Relaxed structures from a DFT study of interstitial Zn in B4C (Cm)

They can include metastable forms and reference structures, such as a clean host or a free molecule. Learned potentials proposed many of the starting structures, and made any amorphous part.

A periodic cell (B96C24Zn, charge -4), relaxed in HSE06:
121
Lattice="-4.8622 0 8.8409 -8.7521 -5.594 -0.0004 8.7521 -5.594 0.0004" pbc="T T T"
C -7.029 -5.608 0.008
B -0.003 -0.01 0.024
B 0.963 -7.059 0.429
B 0.883 -9.77 0.539
B -3.485 -6.95 0.515
B 5.263 -6.931 0.482
B -3.473 -4.192 0.504
B 0.908 -4.162 0.512
B 5.271 -4.226 0.488
B 0.867 -1.456 0.562
B 2.46 -6.496 1.228
B -1.982 -9.297 1.336
B -1.96 -7.511 1.329
B -0.465 -6.556 1.337
B 2.434 -4.688 1.288
B -1.975 -3.667 1.347
B -1.99 -1.887 1.342
B -0.56 -10.287 1.442
B -4.942 -7.496 1.422
B 3.837 -7.461 1.364
B -6.39 -6.532 1.393
B -6.378 -4.72 1.363
B -0.485 -4.721 1.367
B -4.96 -3.677 1.393
B 3.835 -3.7 1.395
B -0.573 -0.91 1.453
B 1.114 -7.116 2.138
B -3.441 -6.981 2.234
B 5.301 -6.943 2.245
B -3.482 -4.168 2.229
B 1.043 -4.206 2.25
B 5.329 -4.205 2.249
B -7.814 -4.185 2.304
B 0.879 -1.502 2.351
B 1.936 -5.635 2.702
B -2.531 -8.396 2.793
B 0.259 -5.784 2.798
B -6.929 -5.624 2.821
B -2.581 -2.721 2.829
B -4.35 -8.383 2.887
B -8.736 -5.6 2.924
C -3.452 -5.582 2.929
B -4.375 -2.769 2.877
C 1.042 -8.409 3.067
C 5.453 -5.571 3.09
C 0.918 -2.914 3.177
Zn -1.551 -5.088 3.253
B 4.122 -5.577 3.583
B -0.263 -7.918 3.713
B -4.534 -5.6 3.914
B -0.447 -3.373 3.888
C -1.655 -8.435 4.104
C -0.313 -6.452 4.14
C -6.001 -5.584 4.114
C 2.785 -5.591 4.079
C -1.735 -2.609 4.147
B -2.457 -11.142 4.448
C -5.101 -8.375 4.394
B 1.916 -8.377 4.4
C -9.468 -5.551 4.418
C -5.099 -2.777 4.396
B 1.891 -2.805 4.423
B -3.027 -5.633 4.549
B -1.706 -6.998 4.835
B -1.594 -9.729 4.942
B 2.815 -6.957 4.944
B 2.789 -4.214 4.945
B -5.962 -6.946 4.953
B -5.968 -4.219 4.954
B -1.622 -3.946 5.006
B -1.585 -1.337 4.958
B 0.04 -6.383 5.689
B -4.457 -9.283 5.77
B -4.445 -7.51 5.804
B -8.82 -6.454 5.772
B -8.827 -4.657 5.765
B -0.091 -4.475 5.795
B -4.456 -3.648 5.799
B -4.434 -1.872 5.779
B -3.021 -10.248 5.878
B -7.385 -7.457 5.864
B 1.389 -7.44 5.907
B -3.032 -6.552 5.929
B -3.048 -4.577 5.878
B -7.397 -3.663 5.86
B 1.366 -3.652 5.915
B -3.014 -0.857 5.888
B -1.465 -6.965 6.624
B -1.498 -9.727 6.696
B -10.248 -6.964 6.705
B -5.87 -6.96 6.697
B 2.901 -6.952 6.699
B -5.876 -4.191 6.694
B 2.88 -4.213 6.701
B -1.528 -4.104 6.722
B -0.603 -5.518 7.122
B -5.002 -8.404 7.219
B -9.374 -5.554 7.217
B -5 -2.774 7.225
B -6.77 -8.377 7.34
B -2.395 -5.558 7.292
B -6.775 -2.77 7.329
B -11.17 -5.567 7.353
C -1.31 -8.336 7.485
C -5.714 -5.577 7.512
C 3.031 -5.586 7.531
C -1.358 -2.719 7.553
B -2.672 -8.365 7.879
B 1.644 -5.597 7.863
B -7.055 -5.572 7.994
B -2.702 -2.822 7.978
C 0.336 -5.576 8.449
C -3.992 -8.442 8.453
C -8.4 -5.573 8.494
C -4.039 -2.796 8.502
B -9.219 -8.373 8.833
C -7.494 -8.388 8.813
B -0.47 -8.361 8.806
B -4.785 -5.608 8.786
C -3.06 -5.608 8.758
C -7.503 -2.754 8.798

A periodic cell (B96C24Zn, charge +2), relaxed in DD-RSH-CAM:
121
Lattice="-4.8622 0 8.8409 -8.7521 -5.594 -0.0004 8.7521 -5.594 0.0004" pbc="T T T"
B -4.375 -2.797 -0.001
B 0.866 -9.73 0.515
B 0.866 -7.052 0.515
B 5.246 -6.955 0.527
B -3.45 -6.939 0.501
B -3.506 -4.232 0.526
B 0.825 -4.221 0.48
B 5.303 -4.249 0.502
B 0.827 -1.374 0.481
B -1.977 -9.286 1.34
B -1.976 -7.5 1.337
B -6.359 -6.359 1.326
B 2.394 -4.834 1.321
B -2.007 -3.698 1.346
B -2.005 -1.899 1.343
B -0.571 -10.255 1.427
B 3.813 -7.491 1.437
B -4.828 -7.408 1.419
B 2.371 -6.56 1.356
B -0.573 -6.523 1.429
B -0.6 -4.708 1.423
B -6.379 -4.632 1.354
B 3.924 -3.775 1.421
B -4.941 -3.692 1.439
B -0.601 -0.881 1.426
Zn 2.173 -2.797 1.465
B 0.932 -9.739 2.277
B -3.386 -6.951 2.284
B 0.931 -7.041 2.276
B 5.32 -6.966 2.278
B -7.881 -6.936 2.305
B -3.433 -4.22 2.277
B 0.87 -4.248 2.304
B 5.365 -4.234 2.285
B -2.526 -8.39 2.795
B -6.943 -5.553 2.806
B 1.809 -5.631 2.805
B -2.563 -2.796 2.795
B -4.302 -8.389 2.922
B -8.757 -5.552 2.917
B -0.005 -5.632 2.916
B -4.353 -2.795 2.914
C 1.07 -8.389 3.112
C -3.293 -5.59 3.106
C 5.459 -5.595 3.107
C 1.041 -2.795 3.128
B -0.264 -8.39 3.614
B -4.638 -5.571 3.591
B 4.113 -5.614 3.591
B -0.312 -2.796 3.584
C -1.611 -8.39 4.096
C -5.989 -5.586 4.078
C 2.763 -5.598 4.077
C -1.637 -2.796 4.096
B -6.809 -8.391 4.438
C -5.074 -8.391 4.387
C -9.466 -5.583 4.402
B -2.432 -5.593 4.428
C -0.714 -5.604 4.401
B -6.806 -2.797 4.424
C -5.081 -2.796 4.398
B -2.433 -0.002 4.429
B 2.812 -6.955 4.948
B -5.937 -6.949 4.937
B -5.94 -4.231 4.947
B -1.562 -4.162 4.948
B 2.815 -4.239 4.938
B -1.562 -1.432 4.949
B -1.569 -9.75 4.953
B -1.568 -7.032 4.953
B -4.431 -9.294 5.756
B -4.429 -7.492 5.752
B -8.806 -6.492 5.761
B -0.058 -6.497 5.767
B -8.809 -4.694 5.764
B -0.052 -4.699 5.758
B -4.436 -3.698 5.764
B -4.435 -1.899 5.762
B -3.007 -10.275 5.857
B -7.382 -7.478 5.85
B 1.369 -7.479 5.857
B -3.009 -6.502 5.859
B -3.007 -4.68 5.861
B -7.384 -3.704 5.859
B 1.369 -3.705 5.854
B -3.008 -0.909 5.865
B -1.486 -9.758 6.697
B -5.862 -6.968 6.681
B -1.488 -7.021 6.697
B 2.887 -6.963 6.694
B -5.866 -4.222 6.694
B -1.483 -4.173 6.694
B 2.889 -4.218 6.682
B -1.484 -1.418 6.694
B -4.987 -8.39 7.198
B -9.366 -5.588 7.216
B -0.614 -5.596 7.216
B -5.01 -2.796 7.207
B -6.772 -8.389 7.317
B -11.161 -5.58 7.328
B -2.409 -5.604 7.327
B -6.794 -2.795 7.334
C -1.347 -8.39 7.521
C -5.728 -5.603 7.504
C 3.025 -5.583 7.505
C -1.322 -2.796 7.522
B -2.718 -2.797 7.788
B -2.699 -8.391 7.971
B -7.078 -5.574 7.958
B 1.674 -5.613 7.959
C -4.041 -8.39 8.484
C -8.408 -5.582 8.494
C 0.345 -5.604 8.494
C -4.017 -2.796 8.477
B -4.888 -11.151 8.828
B -9.183 -8.392 8.817
C -7.481 -8.391 8.806
C -11.896 -5.562 8.806
B -4.889 -5.632 8.827
C -3.144 -5.626 8.805
C -7.513 -2.797 8.821

A periodic cell (B96C24Zn, charge +1, net moment 1 μB), relaxed in DD-RSH-CAM:
121
Lattice="-4.8622 0 8.8409 -8.7521 -5.594 -0.0004 8.7521 -5.594 0.0004" pbc="T T T"
B 0.868 -9.737 0.507
B 0.869 -7.046 0.51
B 5.245 -6.957 0.521
B -3.439 -6.94 0.499
B -3.509 -4.233 0.523
B 0.789 -4.191 0.494
B 5.309 -4.246 0.497
B 0.796 -1.402 0.493
B -1.96 -9.283 1.343
B -1.955 -7.507 1.343
B -6.356 -6.369 1.315
B 2.396 -4.823 1.31
B -6.383 -4.637 1.345
B -2.011 -3.701 1.344
B -2.007 -1.901 1.339
B -0.565 -10.251 1.429
B 3.811 -7.488 1.432
B -4.805 -7.397 1.416
B 2.368 -6.554 1.355
B -0.567 -6.528 1.434
B -0.609 -4.718 1.431
B 3.944 -3.784 1.416
B -4.945 -3.692 1.436
B -0.607 -0.875 1.435
Zn 2.212 -2.798 1.514
B -3.368 -9.829 2.277
B 0.934 -9.738 2.268
B -3.364 -6.953 2.281
B 0.932 -7.041 2.27
B 5.319 -6.965 2.273
B -7.885 -6.938 2.305
B -3.437 -4.219 2.275
B 0.863 -4.245 2.303
B -2.513 -8.392 2.793
B -6.939 -5.552 2.794
B 1.812 -5.631 2.795
B -2.567 -2.795 2.791
B -4.301 -8.391 2.91
B -0.001 -5.632 2.921
B -8.751 -5.549 2.92
B -4.357 -2.793 2.911
C 1.075 -8.389 3.098
C -3.289 -5.59 3.104
C 5.466 -5.596 3.105
C 1.03 -2.794 3.138
B -0.266 -8.392 3.588
B -4.635 -5.577 3.585
B 4.119 -5.611 3.587
B -0.319 -2.797 3.594
C -1.603 -8.39 4.096
C -5.987 -5.587 4.069
C 2.767 -5.597 4.069
C -1.646 -2.796 4.094
B -6.81 -8.389 4.438
C -5.07 -8.39 4.382
B 1.939 -8.392 4.417
C -9.465 -5.583 4.402
B -2.432 -5.589 4.43
C -0.713 -5.603 4.405
C -5.087 -2.799 4.394
B -2.433 -0.004 4.432
B -1.566 -9.749 4.95
B 2.812 -6.957 4.939
B -5.935 -6.948 4.933
B -5.943 -4.23 4.941
B 2.816 -4.237 4.931
B -1.567 -7.031 4.95
B -1.566 -4.156 4.958
B -1.568 -1.438 4.958
B -4.428 -9.295 5.749
B -4.425 -7.493 5.746
B -7.379 -7.476 5.849
B 1.362 -7.477 5.844
B -8.811 -6.495 5.761
B -0.062 -6.496 5.763
B -8.811 -4.696 5.755
B -0.056 -4.697 5.764
B -7.394 -3.701 5.848
B -4.438 -3.697 5.764
B -4.433 -1.902 5.759
B -3.004 -10.276 5.853
B -3.007 -6.498 5.853
B -3.008 -4.678 5.862
B 1.371 -3.703 5.852
B -3.01 -0.908 5.866
B -1.486 -9.762 6.693
B -5.857 -6.967 6.677
B -1.491 -7.016 6.694
B 2.88 -6.964 6.682
B -5.876 -4.219 6.684
B -1.487 -4.158 6.706
B 2.892 -4.218 6.675
B -1.488 -1.432 6.702
B -4.981 -8.391 7.192
B -9.367 -5.594 7.208
B -0.617 -5.592 7.213
B -5.023 -2.794 7.197
B -6.763 -8.389 7.314
B -11.162 -5.589 7.321
B -2.413 -5.594 7.323
B -6.802 -2.792 7.317
C -1.348 -8.389 7.516
C -5.73 -5.601 7.5
C 3.022 -5.583 7.5
C -1.338 -2.79 7.526
B -2.698 -8.39 7.967
B -7.08 -5.571 7.952
B 1.673 -5.615 7.954
B -2.677 -2.81 8.103
C -4.039 -8.39 8.481
C -8.407 -5.581 8.49
C 0.346 -5.606 8.492
C -4.104 -2.798 8.48
B -4.895 -11.162 8.831
B -9.153 -8.389 8.798
C -7.458 -8.389 8.804
C -11.906 -5.578 8.799
B -4.894 -5.622 8.831
C -3.153 -5.614 8.803
B -9.24 -2.799 8.837
C -7.518 -2.799 8.813

A periodic cell (B96C24Zn), relaxed in DD-RSH-CAM:
121
Lattice="-4.8622 0 8.8409 -8.7521 -5.594 -0.0004 8.7521 -5.594 0.0004" pbc="T T T"
B 0.02 -5.615 0.019
B 4.376 -2.8 0.011
B 5.298 -6.946 0.436
B 0.881 -9.746 0.527
B -3.515 -6.955 0.536
B 0.897 -7.039 0.542
B -3.503 -4.238 0.486
B 0.878 -4.158 0.521
B 5.24 -4.238 0.543
B 0.896 -1.428 0.516
B -1.952 -1.889 1.247
B 3.849 -7.439 1.299
B -6.361 -6.488 1.347
B 2.403 -6.475 1.349
B -6.368 -4.689 1.341
B -1.98 -3.716 1.288
B -0.57 -10.276 1.426
B -2.018 -9.309 1.368
B -4.949 -7.483 1.441
B -2.002 -7.501 1.357
B -0.557 -6.519 1.448
B -0.561 -4.699 1.424
B 2.383 -4.686 1.35
B -4.942 -3.686 1.377
B 3.8 -3.702 1.446
B -0.544 -0.904 1.402
B 5.407 -6.914 2.147
B -3.425 -4.215 2.227
B 0.95 -9.76 2.277
B -3.441 -6.968 2.288
B 0.968 -7.021 2.288
B 5.273 -4.258 2.316
B 0.945 -4.169 2.27
B 0.953 -1.419 2.261
B -2.492 -2.762 2.655
B -4.356 -2.673 2.699
B -2.568 -8.406 2.8
B -6.94 -5.597 2.797
B 1.823 -5.57 2.819
B -4.364 -8.4 2.925
B -8.736 -5.597 2.89
B 0.031 -5.604 2.902
C 1.108 -8.394 3.115
C 5.321 -5.65 3.096
C -3.33 -5.573 3.116
C 1.105 -2.789 3.093
B -0.235 -2.803 3.54
B -0.236 -8.407 3.589
B -4.685 -5.583 3.63
B 3.94 -6.109 3.651
C -5.057 -2.06 4.031
C -1.594 -8.408 4.069
C -6.028 -5.644 4.095
C 2.679 -5.463 4.142
C -1.568 -2.788 4.056
B -6.814 -8.37 4.441
C -5.079 -8.383 4.417
C -9.473 -5.601 4.371
B -2.417 -5.635 4.425
C -0.691 -5.618 4.393
B 6.255 -5.615 4.385
B -6.644 -2.776 4.365
Zn -3.464 -3.246 4.517
B -1.577 -9.775 4.914
B -1.541 -7.063 4.94
B 2.811 -4.173 4.944
B -1.541 -1.408 4.935
B -5.94 -6.969 4.965
B 2.669 -6.784 4.974
B -5.898 -4.336 5.031
B -1.491 -4.212 4.958
B -8.807 -4.7 5.717
B -4.466 -1.866 5.747
B -3.014 -10.283 5.837
B -4.433 -9.289 5.77
B -4.431 -7.5 5.78
B -8.799 -6.495 5.763
B -0.039 -6.523 5.765
B -0.019 -4.713 5.775
B -7.342 -3.74 5.804
B -7.381 -7.479 5.875
B 1.373 -7.515 5.859
B -2.982 -6.543 5.862
B 1.38 -3.689 5.871
B -3.007 -0.9 5.876
B -2.97 -4.784 5.962
B -4.517 -3.96 5.991
B -1.485 -9.777 6.66
B -5.867 -6.985 6.717
B -1.466 -7.042 6.688
B 2.877 -6.975 6.701
B -1.452 -4.194 6.717
B 2.895 -4.218 6.697
B -1.48 -1.428 6.688
B -5.947 -4.293 6.777
B -4.987 -8.397 7.227
B -9.362 -5.593 7.194
B -0.58 -5.613 7.21
B -4.995 -2.842 7.215
B -6.788 -8.4 7.349
B -11.151 -5.589 7.321
B -6.78 -2.819 7.314
B -2.361 -5.635 7.367
C -1.346 -8.416 7.481
C 3.048 -5.598 7.521
C -1.353 -2.806 7.518
C -5.749 -5.666 7.593
B -2.688 -8.406 7.978
B -7.088 -5.63 8.04
B 1.706 -5.557 7.977
B -2.698 -2.798 8.004
C -4.021 -8.388 8.507
C -8.443 -5.601 8.494
C 0.366 -5.568 8.473
C -4.042 -2.788 8.502
C -7.514 -8.393 8.836
B -0.462 -8.393 8.776
B -13.59 -5.588 8.83
C -11.868 -5.586 8.815
C -3.118 -5.595 8.833
C -7.496 -2.806 8.762

A periodic cell (B96C24Zn, charge -1, net moment 1 μB), relaxed in DD-RSH-CAM:
121
Lattice="-4.8622 0 8.8409 -8.7521 -5.594 -0.0004 8.7521 -5.594 0.0004" pbc="T T T"
B 0.017 -5.613 0.013
B 4.373 -2.799 0.012
B 5.304 -6.947 0.43
B 0.88 -9.748 0.528
B -3.511 -6.951 0.537
B 0.9 -7.035 0.541
B -3.506 -4.239 0.489
B 0.882 -4.16 0.52
B 5.247 -4.234 0.537
B 0.894 -1.428 0.52
B -1.948 -1.893 1.246
B 3.851 -7.435 1.291
B -6.361 -6.489 1.348
B 2.406 -6.475 1.347
B -6.367 -4.69 1.343
B -1.977 -3.716 1.288
B -0.57 -10.275 1.426
B -2.012 -9.3 1.363
B -4.946 -7.482 1.442
B -1.999 -7.492 1.359
B -0.552 -6.516 1.446
B -0.558 -4.7 1.422
B 2.387 -4.688 1.351
B -4.942 -3.68 1.376
B 3.806 -3.702 1.445
B -0.545 -0.903 1.403
B 5.419 -6.908 2.141
B -3.428 -4.207 2.232
B 0.947 -9.761 2.276
B -3.442 -6.962 2.294
B 0.974 -7.024 2.289
B 0.948 -4.174 2.27
B 5.29 -4.248 2.307
B 0.952 -1.42 2.263
B -2.487 -2.759 2.651
B -4.365 -2.652 2.695
B -2.555 -8.4 2.8
B -6.941 -5.6 2.799
B 1.835 -5.572 2.823
B -4.358 -8.399 2.925
B -8.737 -5.596 2.893
B 0.037 -5.608 2.901
C 1.113 -8.399 3.106
C -3.348 -5.568 3.126
C 5.346 -5.631 3.076
C 1.102 -2.792 3.093
B -0.239 -2.811 3.54
B -0.207 -8.417 3.65
B 3.979 -6.088 3.657
B -4.701 -5.536 3.67
C -5.011 -1.993 4
C -1.588 -8.411 4.077
C -6.048 -5.653 4.105
C 2.692 -5.471 4.149
C -1.57 -2.788 4.06
B -6.816 -8.376 4.444
C -5.081 -8.386 4.417
C -9.474 -5.602 4.38
B -2.42 -5.632 4.428
C -0.69 -5.618 4.392
B 6.254 -5.615 4.384
B -6.629 -2.807 4.355
Zn -3.484 -3.245 4.487
B -1.578 -9.78 4.924
B -1.552 -7.064 4.943
B 2.81 -4.181 4.947
B -1.544 -1.409 4.937
B -5.947 -6.973 4.965
B 2.648 -6.815 4.974
B -5.93 -4.298 5.001
B -1.494 -4.213 4.958
B -8.814 -4.709 5.749
B -4.455 -1.889 5.749
B -3.018 -10.288 5.84
B -4.435 -9.29 5.77
B -4.435 -7.499 5.78
B 1.359 -7.543 5.829
B -8.806 -6.5 5.774
B -0.036 -6.531 5.755
B -0.021 -4.718 5.769
B -7.385 -7.485 5.879
B -2.984 -6.54 5.869
B -7.383 -3.755 5.858
B 1.379 -3.694 5.874
B -3.014 -0.91 5.88
B -2.983 -4.777 5.972
B -4.493 -3.912 5.99
B -1.496 -9.785 6.668
B -5.87 -6.986 6.716
B -1.463 -7.045 6.687
B 2.895 -6.983 6.684
B -5.936 -4.296 6.749
B -1.453 -4.198 6.711
B 2.895 -4.219 6.7
B -1.489 -1.434 6.692
B -4.987 -8.396 7.227
B -9.376 -5.603 7.206
B -0.579 -5.617 7.205
B -5.022 -2.838 7.237
B -6.788 -8.4 7.349
B -11.158 -5.597 7.325
B -6.789 -2.847 7.315
B -2.358 -5.641 7.365
C -1.346 -8.419 7.483
C 3.055 -5.603 7.514
C -1.359 -2.814 7.522
C -5.748 -5.662 7.582
B -2.686 -8.401 7.983
B -7.097 -5.588 7.998
B 1.711 -5.574 7.956
B -2.715 -2.802 7.985
C -4.021 -8.388 8.507
C -8.442 -5.602 8.496
C 0.374 -5.568 8.466
C -4.049 -2.786 8.51
C -7.514 -8.387 8.834
B -0.458 -8.394 8.774
B -13.593 -5.59 8.831
C -11.871 -5.591 8.818
C -3.119 -5.592 8.828
C -7.492 -2.816 8.762

A periodic cell (B96C24Zn, charge -2), relaxed in DD-RSH-CAM:
121
Lattice="-4.8622 0 8.8409 -8.7521 -5.594 -0.0004 8.7521 -5.594 0.0004" pbc="T T T"
B 4.36 -8.385 0.003
B -0.033 -5.583 0.017
B 8.303 -5.521 0.121
B 0.718 -1.408 0.409
B -3.525 -6.957 0.533
B 0.835 -6.986 0.531
B 5.226 -6.933 0.544
B -3.543 -4.224 0.527
B 0.819 -4.157 0.519
B 0.703 -9.644 0.569
B 5.182 -4.207 0.551
B -6.298 -6.385 1.269
B 2.336 -4.674 1.345
B -6.453 -4.515 1.321
B -2.036 -3.703 1.342
B -2.074 -9.249 1.404
B -2.024 -7.48 1.368
B 3.796 -7.451 1.448
B 2.348 -6.473 1.35
B -0.606 -4.681 1.448
B 3.754 -3.665 1.447
B -2.027 -1.917 1.366
B -0.713 -10.215 1.518
B -4.956 -7.441 1.493
B -0.599 -6.485 1.462
B -4.979 -3.643 1.47
B -0.617 -0.928 1.482
B 0.941 -1.382 2.202
B 0.896 -9.7 2.287
B -3.441 -6.953 2.291
B 0.917 -6.987 2.284
B 5.308 -6.962 2.284
B -3.462 -4.22 2.279
B 0.915 -4.151 2.273
B 5.27 -4.194 2.292
B -6.959 -5.542 2.707
B -2.595 -8.37 2.824
B 1.789 -5.574 2.797
B -2.579 -2.809 2.797
B -4.369 -8.372 2.92
B -0.005 -5.583 2.933
B -8.76 -5.543 2.879
B -4.359 -2.783 2.92
C 1.055 -8.334 3.128
C -3.303 -5.584 3.114
C 5.446 -5.584 3.097
C 1.101 -2.752 3.06
B -4.681 -5.611 3.479
B -0.255 -2.799 3.473
B -0.288 -8.382 3.576
B 4.095 -5.59 3.556
C -6.007 -5.582 4.023
C -1.58 -2.843 4.036
C -1.627 -8.386 4.094
C 2.758 -5.585 4.076
B -6.813 -8.372 4.382
C -5.087 -8.368 4.39
B 1.945 -8.385 4.412
C -9.428 -5.576 4.354
B -2.445 -5.604 4.445
C -0.718 -5.611 4.428
C -5.082 -2.799 4.391
B -2.397 -0.021 4.377
B -1.538 -9.744 4.946
B 2.817 -6.959 4.937
B -5.939 -6.936 4.906
B -5.93 -4.235 4.911
B 2.797 -4.214 4.922
B -1.487 -1.465 4.856
B -1.573 -7.046 4.987
B -1.565 -4.175 4.961
B -4.447 -9.258 5.742
B -8.742 -6.489 5.672
B -8.772 -4.686 5.728
B -2.946 -10.303 5.773
B -7.366 -7.468 5.799
B -4.438 -7.473 5.757
B 1.363 -7.502 5.844
B -0.073 -6.527 5.814
B -0.075 -4.717 5.783
B -7.364 -3.706 5.825
B -4.427 -3.712 5.76
B 1.331 -3.677 5.815
B -4.412 -1.923 5.753
B -2.913 -0.973 5.764
B -3.013 -6.506 5.875
B -3.007 -4.696 5.866
B 2.799 -4.177 6.649
B -1.333 -1.534 6.568
B 2.862 -6.997 6.664
B -5.886 -6.948 6.668
B -10.196 -4.203 6.716
B -5.867 -4.218 6.675
B -1.505 -4.185 6.728
B -1.546 -7.072 6.767
B -9.247 -5.626 7.137
B -5.013 -8.34 7.209
B -0.611 -5.614 7.247
B -4.973 -2.812 7.22
B -6.826 -8.367 7.308
B -10.914 -5.81 7.259
B -2.427 -5.601 7.349
B -6.793 -2.802 7.312
C 2.837 -5.599 7.369
Zn -3.983 -10.727 7.54
C -5.74 -5.587 7.508
C -1.403 -2.823 7.488
C -1.485 -8.462 7.609
B -7.064 -5.582 8.024
B -2.709 -2.349 8.132
B 1.756 -5.503 8.29
B -2.753 -8.768 8.424
C -4.155 -8.302 8.534
C -8.407 -5.594 8.508
C -4.1 -2.856 8.533
C -11.505 -6.472 8.557
C 0.317 -5.568 8.553
C -7.552 -8.372 8.827
C -3.161 -5.575 8.833
C -7.531 -2.788 8.815
B -0.539 -2.78 8.825

A periodic cell (B96C24Zn, charge -3, net moment 1 μB), relaxed in DD-RSH-CAM:
121
Lattice="-4.8622 0 8.8409 -8.7521 -5.594 -0.0004 8.7521 -5.594 0.0004" pbc="T T T"
C -7.025 -5.61 0.009
B 0 -0.01 0.024
B 0.964 -7.06 0.429
B 0.883 -9.77 0.539
B -3.484 -6.951 0.515
B 5.263 -6.931 0.482
B -3.494 -4.203 0.499
B 0.914 -4.155 0.515
B 5.272 -4.229 0.487
B 0.869 -1.455 0.569
B 2.46 -6.493 1.236
B -1.979 -9.3 1.338
B -1.96 -7.511 1.33
B -0.463 -6.561 1.336
B 2.435 -4.687 1.292
B -1.988 -3.663 1.327
B -1.99 -1.88 1.34
B -0.559 -10.287 1.443
B -4.941 -7.496 1.422
B 3.835 -7.463 1.368
B -6.385 -6.531 1.398
B -6.38 -4.719 1.363
B -0.485 -4.716 1.351
B -4.969 -3.676 1.391
B 3.838 -3.701 1.398
B -0.57 -0.91 1.455
B 1.117 -7.124 2.139
B -3.439 -6.985 2.239
B 5.307 -6.943 2.245
B -3.496 -4.171 2.225
B -7.812 -4.183 2.306
B 1.03 -4.203 2.267
B 5.332 -4.21 2.251
B 0.885 -1.493 2.356
B 1.948 -5.63 2.705
B -2.527 -8.399 2.796
B 0.278 -5.799 2.813
B -6.92 -5.618 2.827
B -2.577 -2.733 2.809
B -4.348 -8.387 2.889
B -8.736 -5.6 2.929
C -3.456 -5.587 2.938
B -4.38 -2.769 2.88
C 1.044 -8.412 3.066
C 5.456 -5.577 3.088
Zn -1.527 -5.083 3.172
C 0.937 -2.899 3.182
B 4.129 -5.576 3.594
B -0.261 -7.926 3.71
B -4.53 -5.535 3.896
B -0.387 -3.308 3.952
C -1.653 -8.438 4.107
C -0.304 -6.457 4.134
C -5.986 -5.572 4.124
C 2.788 -5.59 4.082
C -1.736 -2.659 4.137
B -2.454 -11.158 4.443
C -5.091 -8.376 4.393
B 1.911 -8.373 4.401
C -9.469 -5.566 4.416
C -5.104 -2.774 4.4
B 1.917 -2.796 4.418
B -2.922 -5.549 4.541
B -1.697 -6.993 4.826
B -1.596 -9.737 4.938
B 2.812 -6.954 4.948
B 2.79 -4.217 4.945
B -5.95 -6.937 4.956
B -5.979 -4.211 4.963
B -1.7 -3.995 5.005
B -1.591 -1.368 4.955
B 0.038 -6.379 5.686
B -4.454 -9.287 5.765
B -4.443 -7.508 5.792
B -8.823 -6.464 5.771
B -8.831 -4.665 5.764
B -0.111 -4.487 5.758
B -4.478 -3.648 5.815
B -4.438 -1.876 5.783
B -3.022 -10.256 5.872
B -7.379 -7.45 5.862
B 1.383 -7.436 5.911
B -3.033 -6.529 5.906
B -3.098 -4.597 5.926
B -7.409 -3.661 5.863
B 1.359 -3.644 5.898
B -3.018 -0.869 5.886
B -1.469 -6.968 6.617
B -1.5 -9.733 6.693
B -10.252 -6.974 6.705
B -5.866 -6.958 6.698
B 2.897 -6.949 6.706
B -5.89 -4.191 6.704
B 2.879 -4.214 6.699
B -1.527 -4.098 6.717
B -0.615 -5.528 7.12
B -4.997 -8.4 7.217
B -9.379 -5.562 7.216
B -5.007 -2.772 7.236
B -6.774 -8.375 7.338
B -2.412 -5.551 7.295
B -6.781 -2.772 7.336
B -11.175 -5.572 7.354
C -1.312 -8.336 7.479
C -5.718 -5.579 7.513
C 3.035 -5.582 7.532
C -1.359 -2.726 7.554
B -2.67 -8.384 7.883
B 1.652 -5.605 7.877
B -7.064 -5.582 7.981
B -2.702 -2.794 7.993
C 0.332 -5.576 8.441
C -3.992 -8.441 8.453
C -8.406 -5.577 8.492
C -4.042 -2.792 8.508
B -9.217 -8.376 8.832
C -7.493 -8.388 8.811
B -0.474 -8.364 8.801
B -4.797 -5.61 8.787
C -3.074 -5.594 8.762
C -7.502 -2.763 8.805
